Relaxed structures from a DFT study of an adlayer of Cp on Si-terminated C54-TiSi2(111)

They can include metastable forms and reference structures, such as a clean host or a free molecule. Learned potentials proposed many of the starting structures, and made any amorphous part.

A slab (C35H35Si64Ti32), relaxed in rev-vdW-DF2 with the first 40 atoms held:
166
Lattice="13.9682 0 0 -5.9337 13.0041 0 0 0 25" pbc="T T F"
Si 10.981 0.555 6
Si 1.509 2.181 6
Si 6.006 3.806 6
Si 10.502 5.432 6
Si 1.03 7.057 6
Si 5.526 8.683 6
Si -3.946 10.308 6
Si 0.551 11.934 6
Si 8.08 1.548 6.934
Si -1.392 3.174 6.934
Si 3.104 4.799 6.934
Si 7.601 6.425 6.934
Si -1.871 8.05 6.934
Si 2.625 9.676 6.934
Si 7.122 11.301 6.934
Si -2.35 12.927 6.934
Ti 13.449 0.798 7.256
Ti 3.977 2.423 7.256
Ti 8.473 4.049 7.256
Ti -0.999 5.674 7.256
Ti 3.498 7.3 7.256
Ti 7.994 8.925 7.256
Ti -1.478 10.551 7.256
Ti 3.019 12.176 7.256
Ti 6.051 0.165 8.19
Ti 10.548 1.791 8.19
Ti 1.076 3.416 8.19
Ti 5.572 5.042 8.19
Ti 10.068 6.667 8.19
Ti 0.597 8.293 8.19
Ti 5.093 9.918 8.19
Ti -4.379 11.544 8.19
Si 1.948 1.04 8.512
Si 6.445 2.666 8.512
Si 10.941 4.291 8.512
Si 1.469 5.917 8.512
Si 5.965 7.542 8.512
Si -3.506 9.168 8.512
Si 0.99 10.793 8.512
Si 5.486 12.419 8.512
Si 12.972 2.092 9.443
Si 3.521 3.712 9.446
Si -1.918 11.852 9.446
Si 8.501 0.459 9.46
Si 8.003 5.331 9.456
Si -1.453 6.97 9.452
Si 3.061 8.581 9.459
Si 7.541 10.219 9.457
Si 4.349 1.3 9.721
Si 8.85 2.91 9.734
Si 3.876 6.164 9.725
Si 8.365 7.793 9.744
Si 3.397 11.035 9.73
Si 7.878 12.677 9.708
Si -0.63 4.559 9.752
Si -1.106 9.449 9.767
Si 0.983 7.168 10.52
Si 10.888 0.662 10.572
Si 1.46 2.306 10.552
Si 5.918 3.915 10.575
Si 10.47 5.535 10.591
Si 5.486 8.801 10.595
Si -3.976 10.426 10.57
Si 0.515 12.06 10.552
Ti 1.86 4.781 11.136
Ti -3.128 8.016 11.118
Ti -3.612 12.909 11.101
Ti 6.838 1.533 11.179
Ti 11.337 3.134 11.182
Ti 6.358 6.39 11.188
Ti 1.383 9.659 11.185
Ti 5.868 11.296 11.161
Ti 13.359 0.865 11.885
Ti 3.903 2.486 11.924
Ti 8.357 4.083 11.911
Ti 3.475 7.376 11.896
Ti 2.952 12.239 11.9
Ti -1.093 5.727 12.01
Ti 7.893 8.965 11.997
Ti -1.601 10.612 12.081
Si 8.337 11.512 12.14
Si 4.817 0.113 12.175
Si -0.171 3.377 12.214
Si 4.335 4.99 12.233
Si 8.883 6.564 12.218
Si -0.724 8.27 12.182
Si 3.89 9.868 12.241
Si 9.302 1.724 12.262
Si 1.179 6.961 12.85
Si 1.58 1.862 12.919
Si -3.923 9.947 13.028
Si 0.691 11.646 13.029
Si 11.116 0.285 13.095
Si 6.1 3.464 13.081
Si 10.57 4.94 13.056
Si 5.625 8.335 13.146
H 3.973 2.155 13.978
H 7.847 8.967 14.117
C 2.902 2.18 14.365
C 8.886 9.247 14.504
H -1.673 6.861 14.57
C -1.685 5.781 14.699
H -1.925 11.468 14.731
C -0.578 4.943 14.848
H 0.465 5.237 14.751
C -1.042 10.841 14.836
H 2.75 4.377 14.887
H 9.704 7.189 14.896
H 3.053 8.299 14.917
H -3.27 12.972 14.892
C 11.071 4.992 15.026
H -1.924 8.839 15.028
C -1.036 9.465 15.047
C 0.328 11.335 15.027
C 10.901 0.247 15.071
H 10.576 1.295 15.149
C 6.171 3.477 15.069
C 5.322 8.322 15.114
C 2.564 1.003 15.211
C 2.596 3.347 15.208
H 8.425 11.38 15.157
H 2.909 12.314 15.177
C -1.028 3.663 15.317
H 5.289 4.097 15.295
H 7.782 5.066 15.272
C 3.941 7.838 15.344
C 9.555 8.193 15.277
H 5.485 9.4 15.298
C 0.284 9.064 15.434
C 8.891 10.428 15.402
H 0.516 12.331 15.443
H -0.383 2.812 15.523
C 11.576 3.7 15.452
C 7.48 4.04 15.476
C 1.096 10.178 15.452
C 3.945 12.281 15.509
H 5.323 1.423 15.569
C 6.165 2.111 15.627
H 10.223 5.44 15.552
H 13.072 0.402 15.74
H 0.588 8.046 15.674
H 2.155 10.196 15.697
H 10.953 2.894 15.816
C 6.185 12.883 15.819
C 6.167 7.417 15.918
H 7.245 7.517 16.031
C 7.363 1.885 16.249
C 8.173 3.078 16.158
C 3.99 6.736 16.152
C 2.067 1.462 16.404
C 2.104 2.904 16.408
C 4.52 11.409 16.391
H 3.136 6.143 16.482
C 5.367 6.483 16.517
C 9.954 8.71 16.483
H 9.156 3.194 16.609
C -4.414 10.092 16.555
C 5.911 11.777 16.575
H 7.666 0.969 16.758
H 4.032 10.572 16.891
H 1.697 0.841 17.219
H 1.765 3.535 17.229
H 5.706 5.679 17.17
H 6.616 11.238 17.208
H -3.449 8.179 17.25
H -4.205 10.762 17.389

A slab (C35H35Si64Ti32), relaxed in rev-vdW-DF2 with the first 40 atoms held:
166
Lattice="13.9682 0 0 -5.9337 13.0041 0 0 0 25" pbc="T T F"
Si 10.981 0.555 6
Si 1.509 2.181 6
Si 6.006 3.806 6
Si 10.502 5.432 6
Si 1.03 7.057 6
Si 5.526 8.683 6
Si -3.946 10.308 6
Si 0.551 11.934 6
Si 8.08 1.548 6.934
Si -1.392 3.174 6.934
Si 3.104 4.799 6.934
Si 7.601 6.425 6.934
Si -1.871 8.05 6.934
Si 2.625 9.676 6.934
Si 7.122 11.301 6.934
Si -2.35 12.927 6.934
Ti 13.449 0.798 7.256
Ti 3.977 2.423 7.256
Ti 8.473 4.049 7.256
Ti -0.999 5.674 7.256
Ti 3.498 7.3 7.256
Ti 7.994 8.925 7.256
Ti -1.478 10.551 7.256
Ti 3.019 12.176 7.256
Ti 6.051 0.165 8.19
Ti 10.548 1.791 8.19
Ti 1.076 3.416 8.19
Ti 5.572 5.042 8.19
Ti 10.068 6.667 8.19
Ti 0.597 8.293 8.19
Ti 5.093 9.918 8.19
Ti -4.379 11.544 8.19
Si 1.948 1.04 8.512
Si 6.445 2.666 8.512
Si 10.941 4.291 8.512
Si 1.469 5.917 8.512
Si 5.965 7.542 8.512
Si -3.506 9.168 8.512
Si 0.99 10.793 8.512
Si 5.486 12.419 8.512
Si -1.457 6.95 9.446
Si 7.513 10.22 9.448
Si -1.935 11.834 9.444
Si 8.494 0.458 9.456
Si 12.993 2.086 9.457
Si 3.544 3.693 9.452
Si 8.012 5.343 9.46
Si 3.025 8.583 9.452
Si 4.349 1.287 9.713
Si 8.851 2.911 9.736
Si -0.628 4.547 9.728
Si 3.859 6.159 9.721
Si -1.111 9.397 9.718
Si 3.384 11.054 9.74
Si 8.362 7.805 9.769
Si 7.881 12.68 9.753
Si 1.439 2.285 10.525
Si 0.476 12.07 10.531
Si 10.948 0.682 10.59
Si 5.938 3.916 10.582
Si 10.423 5.535 10.585
Si 0.937 7.161 10.614
Si 5.469 8.784 10.565
Si -3.989 10.423 10.551
Ti 1.861 4.769 11.124
Ti -3.117 8.014 11.145
Ti 1.348 9.674 11.121
Ti -3.603 12.904 11.126
Ti 6.838 1.528 11.189
Ti 11.332 3.16 11.153
Ti 6.351 6.394 11.183
Ti 5.868 11.268 11.185
Ti 3.963 2.504 11.875
Ti 8.391 4.096 11.903
Ti -1.141 5.768 11.894
Ti 3.326 7.323 11.897
Ti -1.531 10.61 11.891
Ti 13.385 0.89 11.997
Ti 2.955 12.211 12.01
Ti 7.918 8.966 12.057
Si 4.781 0.14 12.207
Si 9.367 1.734 12.244
Si -0.22 3.457 12.205
Si 4.339 4.984 12.246
Si 8.833 6.574 12.234
Si 3.82 9.812 12.175
Si 8.349 11.523 12.208
Si -0.594 8.209 12.269
Si 1.681 2.118 12.851
Si -3.805 10.022 12.921
Si 0.604 11.634 12.941
Si 11.131 0.128 13.042
Si 5.522 8.278 12.989
Si 6.132 3.524 13.132
Si 10.623 5.199 13.174
Si 1.14 6.673 13.2
H -1.399 10.549 13.897
C -2.455 10.412 14.32
H 12.772 2.104 14.409
H 7.604 9.902 14.503
H 8.479 0.247 14.595
C 12.792 1.043 14.647
C 7.284 8.886 14.73
H 4.18 11.102 14.749
C 2.266 12.203 14.686
H 2.108 4.056 14.781
H -0.249 5.365 14.82
H 0.984 0.601 14.854
H 10.547 2.653 14.9
H -2.224 8.22 14.876
C 3.103 11.092 14.86
C 0.889 11.75 14.947
H -2.873 12.578 14.851
C -0.05 0.285 14.97
C 11.592 0.26 15.041
C 0.729 5.845 14.984
H 9.172 7.793 15.032
C 5.885 8.502 14.975
C 5.958 3.431 15.12
H 9.151 4.92 15.099
C 10.246 4.869 15.132
C 8.088 7.806 15.093
H 3.782 2.764 15.213
C -2.489 9.223 15.209
C -2.832 11.544 15.192
H 5.814 4.511 15.289
C 1.864 4.968 15.321
H 5.128 9.229 15.277
C 2.317 9.974 15.266
H 0.106 12.428 15.297
C 10.851 3.559 15.414
H 2.681 8.962 15.432
C 0.996 10.373 15.36
H 10.72 0.751 15.488
C 4.811 2.585 15.519
C 7.254 6.769 15.611
C 5.936 7.184 15.564
H 0.146 9.752 15.633
C 7.563 12.087 15.618
C 6.189 12.074 15.683
C 7.118 2.825 15.813
H 8.139 3.199 15.772
H 5.056 6.623 15.877
H 7.6 5.813 15.997
C 0.779 6.923 15.989
H 8.236 11.329 16.012
C 10.929 5.797 16.052
H 0.037 7.713 16.073
H 10.683 6.848 16.169
H 5.59 11.313 16.177
C 5.264 1.575 16.32
C 11.851 3.72 16.337
C 2.555 5.524 16.365
C -3.086 11.059 16.446
C 6.694 1.726 16.504
C -2.883 9.627 16.456
H 12.517 2.943 16.712
C -2.079 5.108 16.74
H 4.655 0.786 16.762
H 3.454 5.111 16.824
C 1.883 6.736 16.779
H 7.323 1.063 17.098
H -3.027 8.983 17.324
H -3.405 11.649 17.306
H -1.381 5.527 17.463
H 2.205 7.386 17.593

A slab (C35H35Si64Ti32), relaxed in rev-vdW-DF2 with the first 40 atoms held:
166
Lattice="13.9682 0 0 -5.9337 13.0041 0 0 0 25" pbc="T T F"
Si 10.981 0.555 6
Si 1.509 2.181 6
Si 6.006 3.806 6
Si 10.502 5.432 6
Si 1.03 7.057 6
Si 5.526 8.683 6
Si -3.946 10.308 6
Si 0.551 11.934 6
Si 8.08 1.548 6.934
Si -1.392 3.174 6.934
Si 3.104 4.799 6.934
Si 7.601 6.425 6.934
Si -1.871 8.05 6.934
Si 2.625 9.676 6.934
Si 7.122 11.301 6.934
Si -2.35 12.927 6.934
Ti 13.449 0.798 7.256
Ti 3.977 2.423 7.256
Ti 8.473 4.049 7.256
Ti -0.999 5.674 7.256
Ti 3.498 7.3 7.256
Ti 7.994 8.925 7.256
Ti -1.478 10.551 7.256
Ti 3.019 12.176 7.256
Ti 6.051 0.165 8.19
Ti 10.548 1.791 8.19
Ti 1.076 3.416 8.19
Ti 5.572 5.042 8.19
Ti 10.068 6.667 8.19
Ti 0.597 8.293 8.19
Ti 5.093 9.918 8.19
Ti -4.379 11.544 8.19
Si 1.948 1.04 8.512
Si 6.445 2.666 8.512
Si 10.941 4.291 8.512
Si 1.469 5.917 8.512
Si 5.965 7.542 8.512
Si -3.506 9.168 8.512
Si 0.99 10.793 8.512
Si 5.486 12.419 8.512
Si 12.967 2.093 9.442
Si 3.512 3.715 9.44
Si -1.451 6.97 9.45
Si -1.918 11.849 9.445
Si 8.496 0.466 9.46
Si 8.004 5.336 9.455
Si 3.059 8.583 9.455
Si 7.542 10.219 9.455
Si 4.34 1.295 9.713
Si 3.871 6.167 9.713
Si 8.364 7.797 9.745
Si 3.399 11.037 9.726
Si 7.877 12.676 9.707
Si 8.849 2.927 9.763
Si -0.629 4.555 9.751
Si -1.104 9.449 9.767
Si 5.933 3.924 10.547
Si 0.984 7.17 10.518
Si 10.892 0.658 10.569
Si 1.444 2.301 10.552
Si 10.488 5.537 10.588
Si 5.482 8.803 10.596
Si -3.975 10.426 10.568
Si 0.514 12.054 10.556
Ti 1.849 4.779 11.126
Ti -3.125 8.015 11.113
Ti -3.614 12.906 11.099
Ti 6.823 1.531 11.174
Ti 11.333 3.128 11.193
Ti 6.346 6.394 11.178
Ti 1.388 9.661 11.186
Ti 5.87 11.294 11.158
Ti 13.356 0.865 11.883
Ti 3.872 2.476 11.908
Ti 3.478 7.382 11.876
Ti 2.957 12.225 11.89
Ti 8.372 4.06 12.032
Ti -1.076 5.731 12.006
Ti 7.891 8.962 12.002
Ti -1.591 10.611 12.081
Si 8.336 11.511 12.141
Si 4.816 0.108 12.168
Si 9.315 1.688 12.242
Si -0.176 3.375 12.221
Si 4.291 5.004 12.199
Si 8.893 6.569 12.19
Si -0.717 8.274 12.176
Si 3.896 9.861 12.252
Si 1.192 6.973 12.846
Si 1.571 1.85 12.922
Si 6.014 3.483 12.974
Si -3.914 9.953 13.022
Si 0.701 11.662 13.041
Si 11.126 0.256 13.101
Si 10.631 4.971 13.063
Si 5.624 8.319 13.157
H 3.987 2.118 13.954
H 7.869 8.956 14.119
C 2.922 2.162 14.354
H -1.629 6.851 14.523
C 8.911 9.237 14.498
H 7.8 5.168 14.596
C 7.539 4.12 14.744
H 0.513 5.232 14.711
C -1.641 5.775 14.676
C -0.527 4.942 14.842
C -1.013 10.822 14.845
H -1.896 11.451 14.753
H 9.473 3.068 14.903
H 2.799 4.36 14.887
H 9.754 7.185 14.855
H -3.255 12.954 14.881
C 8.398 3.043 15.004
C 6.167 3.648 14.999
H 3.078 8.077 14.993
H -1.895 8.818 15.007
C -1.006 9.443 15.032
C 0.357 11.314 15.04
C 10.976 0.208 15.082
C 11.124 5.002 15.07
C 5.342 8.288 15.128
C 2.595 0.985 15.206
H 10.644 1.253 15.189
C 2.648 3.329 15.208
H 8.442 11.359 15.174
H 3.029 12.165 15.171
H 5.356 4.322 15.282
C 9.599 8.182 15.251
H 5.418 9.38 15.287
C -0.965 3.694 15.393
C 4.01 7.708 15.418
C 0.314 9.037 15.412
C 1.127 10.149 15.446
C 8.918 10.409 15.405
C 7.629 1.939 15.467
C 6.293 2.302 15.496
C 4.053 12.211 15.536
H 0.54 12.3 15.482
H -0.312 2.86 15.641
C 11.643 3.741 15.569
H 10.283 5.476 15.587
H 0.617 8.015 15.638
H 8.041 0.973 15.749
H 2.187 10.157 15.689
H 13.14 0.438 15.753
H 5.454 1.678 15.807
C 6.272 12.886 15.835
C 6.277 7.487 15.946
H 7.345 7.673 16.033
H 11.048 2.971 16.053
C 4.165 6.652 16.272
C 2.135 1.445 16.413
C 2.184 2.888 16.418
C 4.653 11.374 16.433
C -3.957 8.691 16.456
C -4.368 10.068 16.546
C 5.569 6.523 16.608
C 6.029 11.792 16.616
H 3.369 6.011 16.653
H 4.189 10.527 16.939
H 1.779 0.825 17.235
H 1.869 3.519 17.25
H -3.375 8.158 17.209
H 5.986 5.779 17.287
H 6.746 11.291 17.266
H -4.152 10.733 17.383

A slab (C35H35Si64Ti32), relaxed in rev-vdW-DF2 with the first 40 atoms held:
166
Lattice="13.9682 0 0 -5.9337 13.0041 0 0 0 25" pbc="T T F"
Si 10.981 0.555 6
Si 1.509 2.181 6
Si 6.006 3.806 6
Si 10.502 5.432 6
Si 1.03 7.057 6
Si 5.526 8.683 6
Si -3.946 10.308 6
Si 0.551 11.934 6
Si 8.08 1.548 6.934
Si -1.392 3.174 6.934
Si 3.104 4.799 6.934
Si 7.601 6.425 6.934
Si -1.871 8.05 6.934
Si 2.625 9.676 6.934
Si 7.122 11.301 6.934
Si -2.35 12.927 6.934
Ti 13.449 0.798 7.256
Ti 3.977 2.423 7.256
Ti 8.473 4.049 7.256
Ti -0.999 5.674 7.256
Ti 3.498 7.3 7.256
Ti 7.994 8.925 7.256
Ti -1.478 10.551 7.256
Ti 3.019 12.176 7.256
Ti 6.051 0.165 8.19
Ti 10.548 1.791 8.19
Ti 1.076 3.416 8.19
Ti 5.572 5.042 8.19
Ti 10.068 6.667 8.19
Ti 0.597 8.293 8.19
Ti 5.093 9.918 8.19
Ti -4.379 11.544 8.19
Si 1.948 1.04 8.512
Si 6.445 2.666 8.512
Si 10.941 4.291 8.512
Si 1.469 5.917 8.512
Si 5.965 7.542 8.512
Si -3.506 9.168 8.512
Si 0.99 10.793 8.512
Si 5.486 12.419 8.512
Si 12.967 2.093 9.442
Si 3.512 3.715 9.439
Si -1.919 11.849 9.445
Si 8.496 0.467 9.46
Si 8.004 5.335 9.455
Si -1.451 6.97 9.45
Si 3.058 8.583 9.455
Si 7.541 10.219 9.454
Si 4.339 1.296 9.712
Si 3.87 6.167 9.713
Si 8.364 7.797 9.744
Si 3.399 11.037 9.726
Si 7.876 12.677 9.706
Si 8.848 2.927 9.763
Si -0.629 4.556 9.751
Si -1.105 9.449 9.768
Si 5.931 3.925 10.546
Si 0.983 7.17 10.518
Si 10.891 0.658 10.569
Si 1.443 2.301 10.552
Si 10.487 5.536 10.588
Si 5.482 8.803 10.595
Si -3.975 10.426 10.569
Si 0.514 12.054 10.556
Ti 1.849 4.78 11.126
Ti -3.126 8.015 11.114
Ti -3.616 12.906 11.098
Ti 6.822 1.531 11.173
Ti 11.332 3.128 11.193
Ti 6.345 6.394 11.177
Ti 1.386 9.661 11.187
Ti 5.869 11.294 11.157
Ti 13.354 0.865 11.883
Ti 3.87 2.476 11.907
Ti 3.476 7.383 11.877
Ti 2.954 12.224 11.891
Ti 8.37 4.06 12.031
Ti -1.077 5.731 12.006
Ti 7.888 8.961 12.001
Ti -1.597 10.61 12.085
Si 8.335 11.51 12.138
Si 4.813 0.109 12.165
Si 9.313 1.688 12.24
Si -0.177 3.376 12.221
Si 4.29 5.004 12.201
Si 8.892 6.569 12.192
Si -0.719 8.274 12.176
Si 3.896 9.862 12.249
Si 1.19 6.974 12.848
Si 1.569 1.85 12.922
Si 6.013 3.481 12.973
Si -3.923 9.948 13.024
Si 0.697 11.663 13.042
Si 11.124 0.26 13.103
Si 10.629 4.972 13.063
Si 5.62 8.317 13.153
H 3.982 2.117 13.955
H 7.853 8.94 14.109
C 2.918 2.164 14.356
H -1.636 6.855 14.524
C 8.89 9.235 14.495
H 7.789 5.165 14.599
C 7.531 4.117 14.745
H 0.508 5.238 14.715
C -1.646 5.778 14.677
H -1.922 11.453 14.731
C -0.531 4.947 14.844
C -1.039 10.826 14.834
H 9.47 3.072 14.902
H 2.801 4.364 14.885
H 9.748 7.194 14.879
H -3.267 12.958 14.887
C 8.394 3.042 15.003
C 6.161 3.639 14.999
H 3.072 8.186 14.98
H -1.919 8.821 15.002
C -1.032 9.448 15.031
C 0.328 11.322 15.04
C 10.957 0.214 15.084
C 11.119 5.004 15.07
C 5.343 8.29 15.125
H 3.022 12.145 15.145
C 2.586 0.991 15.21
H 10.609 1.255 15.183
C 2.646 3.334 15.207
H 8.389 11.357 15.151
H 5.347 4.308 15.283
C 9.577 8.193 15.265
H 5.471 9.375 15.295
C -0.968 3.698 15.394
C 3.984 7.77 15.404
C 0.285 9.047 15.427
C 8.872 10.414 15.395
C 7.63 1.934 15.463
C 6.293 2.291 15.493
C 1.095 10.162 15.464
C 4.04 12.205 15.524
H 0.504 12.311 15.478
H -0.315 2.865 15.642
C 11.639 3.743 15.569
H 10.278 5.477 15.586
H 8.045 0.968 15.742
H 0.589 8.027 15.661
H 2.151 10.175 15.723
H 13.108 0.473 15.785
H 5.455 1.664 15.801
C 6.236 7.436 15.936
C 6.246 12.91 15.854
H 7.312 7.572 16.026
H 11.046 2.971 16.05
C 4.086 6.697 16.247
C 2.125 1.454 16.415
C 2.179 2.896 16.418
C 4.638 11.376 16.43
C 9.967 8.713 16.473
C -4.428 10.087 16.548
H 3.258 6.091 16.616
C 5.48 6.5 16.586
C 6.006 11.813 16.633
H 4.179 10.522 16.928
H 1.768 0.836 17.238
H 1.866 3.53 17.248
H -3.425 8.192 17.238
H 5.858 5.731 17.26
H 6.72 11.322 17.294
H -4.232 10.759 17.384

A slab (C40H40Si64Ti32), relaxed in rev-vdW-DF2 with the first 40 atoms held:
176
Lattice="13.9682 0 0 -5.9337 13.0041 0 0 0 25" pbc="T T F"
Si 10.981 0.555 6
Si 1.509 2.181 6
Si 6.006 3.806 6
Si 10.502 5.432 6
Si 1.03 7.057 6
Si 5.526 8.683 6
Si -3.946 10.308 6
Si 0.551 11.934 6
Si 8.08 1.548 6.934
Si -1.392 3.174 6.934
Si 3.104 4.799 6.934
Si 7.601 6.425 6.934
Si -1.871 8.05 6.934
Si 2.625 9.676 6.934
Si 7.122 11.301 6.934
Si -2.35 12.927 6.934
Ti 13.449 0.798 7.256
Ti 3.977 2.423 7.256
Ti 8.473 4.049 7.256
Ti -0.999 5.674 7.256
Ti 3.498 7.3 7.256
Ti 7.994 8.925 7.256
Ti -1.478 10.551 7.256
Ti 3.019 12.176 7.256
Ti 6.051 0.165 8.19
Ti 10.548 1.791 8.19
Ti 1.076 3.416 8.19
Ti 5.572 5.042 8.19
Ti 10.068 6.667 8.19
Ti 0.597 8.293 8.19
Ti 5.093 9.918 8.19
Ti -4.379 11.544 8.19
Si 1.948 1.04 8.512
Si 6.445 2.666 8.512
Si 10.941 4.291 8.512
Si 1.469 5.917 8.512
Si 5.965 7.542 8.512
Si -3.506 9.168 8.512
Si 0.99 10.793 8.512
Si 5.486 12.419 8.512
Si 8.502 0.452 9.454
Si 12.998 2.077 9.454
Si 3.527 3.703 9.454
Si 8.023 5.328 9.454
Si -1.449 6.954 9.454
Si 3.047 8.579 9.454
Si 7.544 10.205 9.454
Si -1.928 11.83 9.454
Si 4.354 1.282 9.733
Si 8.85 2.908 9.733
Si -0.622 4.534 9.733
Si 3.874 6.159 9.733
Si 8.371 7.785 9.733
Si -1.101 9.41 9.733
Si 3.395 11.036 9.733
Si 7.892 12.661 9.733
Si 10.91 0.662 10.589
Si 1.438 2.287 10.589
Si 5.935 3.913 10.589
Si 10.431 5.538 10.589
Si 0.96 7.164 10.589
Si 5.456 8.789 10.589
Si -4.016 10.415 10.589
Si 0.48 12.04 10.589
Ti 6.843 1.513 11.148
Ti 11.339 3.139 11.147
Ti 1.867 4.764 11.147
Ti 6.364 6.389 11.147
Ti -3.108 8.015 11.148
Ti 1.388 9.64 11.148
Ti 5.885 11.266 11.148
Ti -3.587 12.892 11.148
Ti 13.354 0.849 11.918
Ti 3.882 2.474 11.918
Ti 8.378 4.1 11.918
Ti -1.093 5.725 11.918
Ti 3.403 7.351 11.918
Ti 7.899 8.976 11.918
Ti -1.573 10.602 11.918
Ti 2.924 12.227 11.918
Si 4.84 0.091 12.261
Si 9.336 1.716 12.261
Si -0.136 3.342 12.261
Si 4.361 4.967 12.261
Si 8.857 6.593 12.261
Si -0.615 8.219 12.261
Si 3.881 9.844 12.261
Si 8.378 11.47 12.261
Si 11.114 0.235 13.122
Si 1.642 1.86 13.122
Si 6.138 3.486 13.122
Si 10.635 5.112 13.122
Si 1.163 6.737 13.122
Si 5.659 8.363 13.122
Si -3.813 9.988 13.122
Si 0.684 11.613 13.122
H 0.573 0.453 14.844
H 5.067 2.08 14.844
H 9.564 3.706 14.844
H 0.091 5.331 14.844
H 4.589 6.956 14.844
H 9.086 8.582 14.844
H -0.386 10.207 14.844
H 4.109 11.834 14.844
C 1.395 1.177 14.966
H 7.654 1.373 14.991
C 5.891 2.803 14.967
H 12.152 3 14.99
C 10.388 4.43 14.966
H 2.678 4.623 14.99
C 0.915 6.053 14.966
H 7.177 6.251 14.99
C 5.412 7.68 14.966
H -2.295 7.877 14.991
C -4.059 9.305 14.966
H 2.201 9.501 14.991
C 0.437 10.931 14.967
H 6.696 11.127 14.991
C 4.933 12.557 14.967
H -2.773 12.753 14.991
C 2.691 0.628 15.427
C 7.186 2.253 15.427
C 11.683 3.88 15.426
C 2.21 5.503 15.426
C 6.708 7.13 15.426
C -2.764 8.756 15.427
C 1.732 10.381 15.427
C 6.228 12.007 15.427
H 9.713 1.314 15.824
H 0.239 2.935 15.826
H 4.737 4.564 15.824
H 9.233 6.19 15.825
H -0.237 7.815 15.825
H 4.257 9.439 15.825
H 8.753 11.065 15.825
H -0.718 12.691 15.826
C 10.599 0.687 15.874
C 1.126 2.31 15.875
C 5.623 3.937 15.874
C 10.119 5.563 15.874
C 0.648 7.187 15.874
C 5.144 8.813 15.874
C -4.328 10.439 15.874
C 0.168 12.064 15.875
C 3.143 1.396 16.465
C 7.639 3.021 16.464
C -1.832 4.648 16.464
C 2.664 6.27 16.464
C 7.16 7.898 16.464
C -2.312 9.524 16.465
C 2.185 11.149 16.465
C 6.681 12.775 16.464
C 11.649 0.813 16.739
C 2.175 2.436 16.74
C 6.674 4.063 16.739
C 11.169 5.689 16.739
C 1.699 7.312 16.739
C 6.194 8.939 16.74
C -3.278 10.565 16.739
C 1.219 12.189 16.741
H 4.08 1.267 17.007
H 8.577 2.892 17.006
H -0.895 4.518 17.006
H 3.601 6.14 17.006
H 8.098 7.769 17.007
H -1.374 9.395 17.007
H 3.122 11.019 17.007
H 7.618 12.645 17.006
H 11.761 1.582 17.502
H 2.286 3.205 17.504
H 6.785 4.833 17.501
H -2.687 6.458 17.503
H 1.811 8.082 17.502
H 6.305 9.709 17.503
H -3.167 11.335 17.502
H 1.33 12.959 17.504
